Relaxed structures: R3m RbIO3(11-20) on P4/nmm AcOBr(001)

2 cells of RbIO3(11-20) on 3 of AcOBr(001), with [1-10-1] along [100]; the film is strained by +1.9% and −3.9% in the plane and +0.2% along its normal. The learned potential PET-MAD placed the film on the substrate, for up to three pairs of terminations. DFT then relaxed up to 6 Å on each side of the interface, with the rest of the substrate held and the rest of the film rigid, and the same atoms of each slab alone.

The interface (18 Ac, 18 Br, 12 I, 54 O and 12 Rb atoms), relaxed in r2SCAN+rVV10:
114
Lattice="4.2947 0 0 0 12.8842 0 0 0 53.76" pbc="T T F"
Br 2.14 0.006 6.641
Br 2.14 4.301 6.641
Br 2.14 8.596 6.641
Ac 0.003 2.153 8.198
Ac 0.003 6.448 8.198
Ac 0.003 10.743 8.198
O 0.008 0.003 9.426
O 2.153 2.152 9.425
O 0.008 4.298 9.426
O 2.153 6.447 9.425
O 0.008 8.593 9.426
O 2.153 10.742 9.425
Ac 2.152 0.003 10.669
Ac 2.152 4.298 10.669
Ac 2.152 8.593 10.669
Br 0 2.147 12.129
Br 0 6.442 12.129
Br 0 10.737 12.129
Br 2.147 0 14.15
Br 2.147 4.295 14.15
Br 2.147 8.589 14.15
Ac 0 2.147 15.641
Ac 0 6.442 15.641
Ac 0 10.737 15.641
O 0 0 16.888
O 2.147 2.147 16.888
O 0 4.295 16.888
O 2.147 6.442 16.888
O 0 8.589 16.888
O 2.147 10.737 16.888
Ac 2.147 0 18.135
Ac 2.147 4.295 18.135
Ac 2.147 8.589 18.135
Br 0 2.147 19.626
Br 0 6.442 19.626
Br 0 10.737 19.626
Br 2.147 0 21.647
Br 2.147 4.295 21.647
Br 2.147 8.589 21.647
Ac 4.289 2.206 23.108
Ac 4.288 10.7 23.075
Ac 4.29 6.439 23.244
O 4.288 0.002 24.228
O 2.141 2.191 24.348
O 2.139 10.701 24.321
O 4.289 8.598 24.443
O 4.29 4.306 24.486
O 2.142 6.454 24.492
Ac 2.139 12.881 25.451
Ac 2.14 4.259 25.747
Ac 2.137 8.644 25.69
Br 4.287 1.887 27.073
Br 4.27 10.927 27.057
Br 4.294 6.543 27.28
O 2.103 3.833 28.444
O 2.053 9.29 29.002
I 2.02 4.733 30.003
I 1.978 10.766 30.042
Rb 3.943 1.488 30.318
O 3.726 11.196 30.302
O 3.788 4.974 30.358
Rb 4.112 7.88 30.361
O 1.758 3.369 31.177
O 1.712 9.924 31.631
O 1.755 0.253 31.981
O 1.821 6.672 32.028
Rb 4.026 4.708 33.336
Rb 3.973 11.154 33.343
I 1.882 1.393 33.386
O 3.692 1.668 33.371
I 1.92 7.848 33.409
O 3.731 8.097 33.423
O 1.785 0.199 34.753
O 1.785 6.641 34.753
O 1.789 3.428 35.267
O 1.789 9.87 35.267
Rb 3.981 1.561 36.599
I 1.861 4.69 36.597
O 3.643 5.039 36.602
Rb 3.981 8.003 36.599
I 1.861 11.132 36.597
O 3.643 11.481 36.602
O 1.785 3.42 37.918
O 1.785 9.862 37.918
O 1.789 0.207 38.432
O 1.789 6.649 38.432
I 1.861 1.469 39.761
O 3.643 1.818 39.767
Rb 3.981 4.782 39.763
I 1.861 7.911 39.761
O 3.643 8.26 39.767
Rb 3.981 11.224 39.763
O 1.785 0.199 41.082
O 1.785 6.641 41.082
O 1.789 3.428 41.596
O 1.789 9.87 41.596
Rb 3.966 1.544 42.941
Rb 3.966 7.986 42.941
I 1.898 4.653 42.956
O 3.722 4.904 42.962
I 1.898 11.095 42.956
O 3.722 11.346 42.962
O 1.782 3.526 44.395
O 1.782 9.968 44.395
O 1.745 0.384 44.592
O 1.745 6.826 44.592
Rb 4.009 4.632 46.082
Rb 4.009 11.074 46.082
I 1.92 1.214 46.212
O 3.724 1.587 46.18
I 1.92 7.656 46.212
O 3.724 8.029 46.18
O 1.862 6.193 47.28
O 1.862 12.635 47.28

The strained slab of R3m RbIO3(11-20) alone (12 I, 36 O and 12 Rb atoms), relaxed in r2SCAN+rVV10:
60
Lattice="4.2947 0 0 0 12.8842 0 0 0 32" pbc="T T F"
O 2.023 2.354 6.926
O 2.023 8.796 6.927
I 2.087 3.8 7.988
O 3.883 4.157 8.02
I 2.087 10.242 7.988
O 3.883 10.598 8.02
Rb 4.17 0.772 8.099
Rb 4.17 7.213 8.099
O 1.917 2.963 9.587
O 1.917 9.405 9.587
O 1.944 6.1 9.796
O 1.943 12.542 9.796
I 2.062 0.775 11.226
O 3.873 1.016 11.217
I 2.062 7.218 11.226
O 3.873 7.459 11.217
Rb 4.133 4.112 11.255
Rb 4.134 10.554 11.255
O 1.952 6.001 12.576
O 1.952 12.443 12.576
O 1.956 2.788 13.09
O 1.956 9.231 13.09
Rb 4.148 0.921 14.421
I 2.027 4.05 14.419
O 3.809 4.4 14.425
Rb 4.148 7.363 14.421
I 2.027 10.492 14.419
O 3.809 10.842 14.425
O 1.952 2.78 15.74
O 1.952 9.222 15.74
O 1.956 6.009 16.254
O 1.956 12.452 16.254
I 2.027 0.829 17.584
O 3.809 1.179 17.589
Rb 4.148 4.142 17.585
I 2.027 7.271 17.584
O 3.809 7.621 17.589
Rb 4.148 10.584 17.585
O 1.952 6.001 18.904
O 1.952 12.443 18.904
O 1.956 2.788 19.418
O 1.956 9.231 19.418
Rb 4.132 0.904 20.764
I 2.065 4.014 20.778
O 3.889 4.264 20.784
Rb 4.132 7.346 20.764
I 2.065 10.456 20.778
O 3.889 10.706 20.784
O 1.949 2.887 22.217
O 1.949 9.329 22.217
O 1.912 6.186 22.415
O 1.912 12.628 22.415
Rb 4.176 3.992 23.904
Rb 4.176 10.434 23.904
I 2.087 0.574 24.035
O 3.891 0.947 24.003
I 2.087 7.016 24.035
O 3.891 7.389 24.003
O 2.029 5.553 25.102
O 2.029 11.995 25.102
